Relaxed structures: Pbcm PbO(100) on P42/mnm TiO2(101)

1 cell of PbO(100) on 1 of TiO2(101), with [001] along [010]; the film is strained by −0.8% and −2.9% in the plane and +1.5% along its normal. The learned potential PET-MAD placed the film on the substrate, for up to three pairs of terminations. DFT then relaxed up to 6 Å on each side of the interface, with the rest of the substrate held and the rest of the film rigid, and the same atoms of each slab alone.

The interface (48 O, 16 Pb and 16 Ti atoms), relaxed in r2SCAN+rVV10:
80
Lattice="4.5875 0 0 0 5.4581 0 0 0 56" pbc="T T F"
O 0.961 1.795 6.92
O 1.33 4.523 6.921
Ti 0.228 0.342 7.725
Ti 2.066 3.07 7.725
O 3.197 1.435 8.364
O 3.683 4.165 8.366
O 0.923 0.213 9.397
O 1.37 2.943 9.398
Ti 2.401 1.361 10.077
Ti 4.48 4.089 10.075
O 3.674 2.569 10.866
O 3.206 5.298 10.866
O 1.404 1.347 11.835
O 0.891 4.076 11.836
Ti 0 2.554 12.603
Ti 2.294 5.283 12.603
O 3.689 0.998 13.359
O 3.192 3.727 13.359
O 0.898 2.507 14.332
O 1.396 5.237 14.332
Ti 0 0.952 15.089
Ti 2.294 3.681 15.089
O 3.192 2.125 15.845
O 3.689 4.854 15.845
O 0.898 0.905 16.818
O 1.396 3.634 16.818
Ti 2.294 2.078 17.574
Ti 0 4.807 17.574
O 3.192 0.522 18.331
O 3.689 3.251 18.331
O 1.396 2.032 19.304
O 0.898 4.761 19.304
Ti 2.294 0.476 20.06
Ti 0 3.205 20.06
O 3.697 1.668 20.826
O 3.183 4.396 20.826
O 1.391 0.45 21.794
O 0.904 3.179 21.794
Ti 0.086 1.652 22.578
Ti 2.208 4.382 22.577
O 3.684 0.05 23.263
O 3.201 2.785 23.269
O 0.901 1.599 24.284
O 1.393 4.331 24.289
Ti 2.481 2.645 24.946
Ti 4.394 5.371 24.944
O 3.264 1.214 25.706
O 3.614 3.944 25.746
Pb 0.059 2.476 28.31
Pb 2.334 5.136 28.332
O 2.373 2.933 28.901
O 0.029 4.655 28.929
O 2.345 0.216 30.502
O 0.052 1.923 30.479
Pb 2.353 2.402 31.077
Pb 0.044 5.208 31.094
Pb 0.053 2.595 34.313
Pb 2.347 5.238 34.31
O 2.345 3.066 34.917
O 0.053 4.767 34.921
O 2.35 0.335 36.484
O 0.053 2.037 36.483
Pb 2.348 2.51 37.089
Pb 0.056 5.321 37.094
Pb 0.053 2.595 40.314
Pb 2.347 5.238 40.31
O 2.345 3.066 40.918
O 0.053 4.767 40.921
O 2.35 0.335 42.485
O 0.053 2.037 42.484
Pb 2.348 2.51 43.089
Pb 0.056 5.321 43.094
Pb 0.058 2.56 46.333
Pb 2.353 5.222 46.329
O 2.349 3.042 46.93
O 0.06 4.745 46.926
O 2.357 0.306 48.499
O 0.061 2.018 48.502
Pb 2.354 2.493 49.097
Pb 0.061 5.287 49.094

The strained slab of Pbcm PbO(100) alone (16 O and 16 Pb atoms), relaxed in r2SCAN+rVV10:
32
Lattice="4.5875 0 0 0 5.4581 0 0 0 34.56" pbc="T T F"
Pb 0.058 2.555 6.886
Pb 2.351 5.2 6.885
O 2.352 3.02 7.494
O 0.058 4.736 7.496
O 2.351 0.296 9.039
O 0.057 2.003 9.041
Pb 2.351 2.476 9.652
Pb 0.057 5.285 9.652
Pb 0.05 2.68 12.893
Pb 2.344 5.324 12.89
O 2.342 3.152 13.497
O 0.05 4.853 13.501
O 2.347 0.42 15.064
O 0.05 2.122 15.063
Pb 2.345 2.595 15.668
Pb 0.053 5.407 15.674
Pb 0.05 2.68 18.894
Pb 2.344 5.324 18.89
O 2.342 3.152 19.498
O 0.05 4.853 19.501
O 2.347 0.42 21.065
O 0.05 2.122 21.064
Pb 2.345 2.595 21.669
Pb 0.053 5.407 21.674
Pb 0.055 2.645 24.913
Pb 2.35 5.308 24.909
O 2.346 3.128 25.51
O 0.057 4.83 25.506
O 2.353 0.391 27.079
O 0.058 2.103 27.082
Pb 2.351 2.578 27.677
Pb 0.058 5.373 27.674
